Relaxed structures from a DFT study of an O vacancy near the interface of amorphous HfO2 on amorphous InGaZnO4

They can include metastable forms and reference structures, such as a clean host or a free molecule. Learned potentials proposed many of the starting structures, and made any amorphous part.

A reaction's end (Ga20HHf40In20O159Zn20, charge +1), relaxed in HSE06:
260
Lattice="11 0 0 0 11 0 0 0 26.3517" pbc="T T T"
O 8.041 1.118 0.055
O 6.16 8.444 0.126
In 1.761 9.345 0.34
O 5.216 0.149 0.522
O 4.382 5.825 0.462
Ga 0.85 4.356 0.739
O 3.505 8.348 0.724
O 10.335 5.583 0.786
In 9.688 2.115 1.03
Zn 5.249 2.099 1.101
O 0.246 7.955 1.135
O 7.705 9.868 1.514
O 7.209 5.454 1.661
Zn 6.986 7.5 1.662
In 9.727 9.564 1.938
In 4.887 9.652 1.907
O 0.758 10.319 1.884
In 1.9 1.068 2.001
O 0.723 2.844 1.976
O 1.835 5.405 1.976
Zn 7.329 0.665 2.12
Ga 9.023 5.536 2.204
O 3.644 2.195 2.257
In 3.661 6.641 2.304
O 8.815 7.497 2.286
O 6.67 2.469 2.402
Ga 0.696 6.815 2.527
O 9.255 3.691 2.645
O 9.315 0.832 2.696
O 5.378 7.817 2.812
O 3.212 10.484 2.87
Zn 3.001 3.823 2.985
Zn 6.25 4.274 2.995
O 2.025 7.884 3.135
O 5.875 10.91 3.429
O 4.525 4.975 3.469
O 10.459 5.964 3.608
Ga 1.626 9.661 3.642
Zn 4.243 0.97 3.778
In 0.114 3.891 3.824
Zn 8.19 2.534 3.958
O 10.359 9.299 3.969
O 1.205 0.66 4.118
O 7.623 6.062 4.507
In 9.109 7.632 4.546
O 1.992 4.105 4.61
In 10.182 0.395 4.656
In 5.773 7.29 4.814
Ga 6.839 10.451 4.908
O 6.743 3.379 5.031
O 3.662 6.904 5
O 7.3 8.723 4.99
O 10.157 2.712 5.206
O 8.159 0.758 5.264
O 3.706 1.774 5.422
O 2.068 9.505 5.474
In 3.637 4.902 5.631
Ga 7.233 4.916 5.895
In 1.995 0.698 6.126
Zn 5.386 2.268 6.092
Ga 2.991 8.093 6.192
O 5.961 0.153 6.379
O 5.628 5.719 6.364
O 9.897 7.566 6.488
O 10.953 10.807 6.537
O 4.739 8.563 6.773
Zn 0.347 8.866 6.805
Ga 10.57 3.152 6.962
Ga 7.698 1.055 7.133
O 8.289 4.993 7.393
O 0.032 4.855 7.466
O 1.788 7.549 7.453
Ga 4.851 10.235 7.535
O 0.936 2.014 7.621
Ga 9.716 6.177 7.637
O 6.401 2.321 7.73
O 3.239 4.621 7.663
O 9.141 2.259 7.788
Zn 5.559 7.069 7.79
O 3.118 10.843 7.759
Zn 1.688 5.726 8.124
O 8.429 10.675 8.117
In 10.346 0.505 8.463
O 7.184 7.377 8.783
In 7.676 3.59 8.895
O 0.525 9.664 8.912
Zn 2.033 2.441 9.099
O 5.701 10.484 9.134
O 4.51 6.567 9.346
Ga 2.31 10.13 9.273
Ga 4.141 4.662 9.354
O 10.191 6.77 9.381
In 7.543 9.293 9.363
Zn 5.465 1.515 9.497
O 3.878 2.796 9.614
O 3.557 9.012 10.012
O 6.025 4.551 10.14
Ga 10.849 8.401 10.092
O 2.414 5.56 10.196
O 2.026 0.608 10.318
O 7.181 2.076 10.281
O 9.011 4.135 10.4
O 10.032 1.095 10.485
In 6.282 6.659 10.593
Ga 3.142 7.27 10.62
O 9.24 9.081 10.7
Ga 9.528 5.829 10.849
O 1.323 3.073 10.873
O 1.34 8.005 11.126
Ga 4.849 9.978 11.056
O 6.381 8.828 11.21
O 4.933 0.795 11.327
In 8.135 0.66 11.412
In 10.343 3.027 11.516
Zn 0.578 0.349 11.574
In 3.266 1.954 11.599
O 8.069 6.497 11.741
Zn 6.659 3.373 11.77
Ga 1.767 4.693 11.77
O 10.918 5.231 11.888
O 4.544 6.725 12.037
O 3.469 3.979 12.232
In 8.495 8.461 12.63
O 4.077 9.507 12.703
O 0.213 9.945 12.752
O 7.33 1.947 12.925
O 10.546 1.615 13.039
Ga 0.955 8.28 12.985
Ga 4.496 5.18 13.077
O 8.168 10.477 13.1
Zn 5.394 8.242 13.232
O 2.355 1.135 13.284
O 1.942 6.543 13.312
O 6.181 4.479 13.399
O 10.297 7.465 13.389
O 1.06 3.907 13.598
Zn 7.629 5.894 13.808
Zn 9.961 10.832 13.906
O 9.207 4.706 14
O 7.09 7.781 14.038
Zn 3.051 10.411 13.969
Hf 0.009 5.669 14.082
Hf 1.002 2.101 14.388
Hf 7.037 1.096 14.655
O 1.762 8.716 14.721
O 4.183 5.232 14.928
Hf 2.901 6.986 15.133
O 4.627 7.964 15.098
O 5.203 2.009 15.419
O 0.437 0.248 15.511
O 8.603 0.157 15.518
H 2.323 3.933 15.519
O 5.936 10.539 15.518
O 10.365 2.615 15.645
O 7.555 2.817 15.618
Hf 5.757 3.983 15.602
O 1.536 5.633 15.71
O 2.287 3.025 15.896
O 7.212 5.424 15.852
O 3.013 10.8 15.86
Hf 9.08 4.175 16.015
O 10.132 5.926 15.989
Hf 5.993 8.642 16.317
Hf 9.888 0.973 16.678
Hf 1.358 9.693 16.657
Hf 4.617 0.516 16.785
O 7.781 7.921 16.894
O 2.466 7.77 17.076
O 10.857 8.189 17.152
Hf 0.586 6.293 17.376
O 0.106 4.089 17.573
O 5.665 4.277 17.648
Hf 7.105 6.105 17.795
O 5.375 7.208 17.784
O 4.948 9.679 17.765
Hf 1.952 3.313 17.887
O 8.512 4.555 17.929
O 10.621 10.516 17.89
O 6.066 1.162 18.17
O 3.627 2.017 18.21
Hf 9.168 8.716 18.215
O 2.422 10.228 18.283
O 9.401 1.897 18.382
O 2.243 5.201 18.486
O 8.145 10.393 18.709
Hf 3.624 8.295 18.801
O 1.151 1.826 18.872
Hf 5.375 2.873 19.117
O 8.248 7.102 19.196
Hf 10.012 3.72 19.256
O 10.733 6.046 19.284
O 1.661 7.907 19.646
Hf 9.974 0.396 19.735
Hf 2.736 0.624 19.764
Hf 6.715 0.318 19.97
O 10.013 8.93 20.059
O 7.049 2.439 20.237
O 3.872 6.717 20.161
Hf 1.668 5.947 20.328
O 4.752 1.199 20.427
O 8.722 4.681 20.433
O 3.591 9.708 20.431
O 0.703 4.088 20.597
O 0.834 10.985 20.647
O 4.604 3.862 20.706
O 10.021 2.188 20.764
Hf 9.371 6.553 20.869
O 8.437 0.205 21.078
Hf 0.758 9.012 21.134
O 2.504 2.002 21.373
O 6.245 9.913 21.443
O 0.242 6.991 21.739
Hf 7.689 3.623 21.835
Hf 4.543 5.676 21.807
Hf 0.641 2.431 21.893
O 8.13 7.759 21.89
O 6.536 5.273 22.1
O 2.476 5.785 22.16
Hf 4.352 9.336 22.31
Hf 4.303 2.305 22.363
Hf 8.121 9.696 22.441
O 2.264 8.673 22.519
O 10.243 9.489 22.644
O 8.924 5.428 22.766
O 5.148 7.451 22.753
O 4.217 0.255 22.881
O 6.323 2.473 22.922
O 8.922 2.824 23.237
O 4.184 4.216 23.249
O 0.691 0.887 23.449
Hf 7.287 6.714 23.5
Hf 1.594 7.009 23.515
O 0.562 3.494 23.554
O 8.634 0.07 24.034
O 7.271 8.759 24.075
O 3.336 2.077 24.318
Hf 9.752 4.441 24.384
Hf 10.545 10.45 24.431
O 4.097 9.291 24.522
O 6.222 0.363 24.644
Hf 7.541 1.937 24.554
O 0.139 6.07 24.577
O 3.06 6.416 24.678
O 5.878 5.949 24.827
O 0.734 8.665 24.923
Hf 4.214 0.267 24.981
Hf 1.284 2.066 25.03
O 8.574 6.399 25.106
Hf 3.983 4.43 25.25
O 8.148 3.714 25.42
Hf 4.631 7.499 25.48
Hf 7.378 10.039 25.809
O 10.915 0.78 25.943
O 5.471 3.228 25.895
O 10.727 3.296 25.921
Hf 10.193 7.304 25.867
O 9.374 9.256 25.874
O 2.25 3.745 26.012
O 2.452 0.386 26.15
Zn 6.782 4.811 26.249
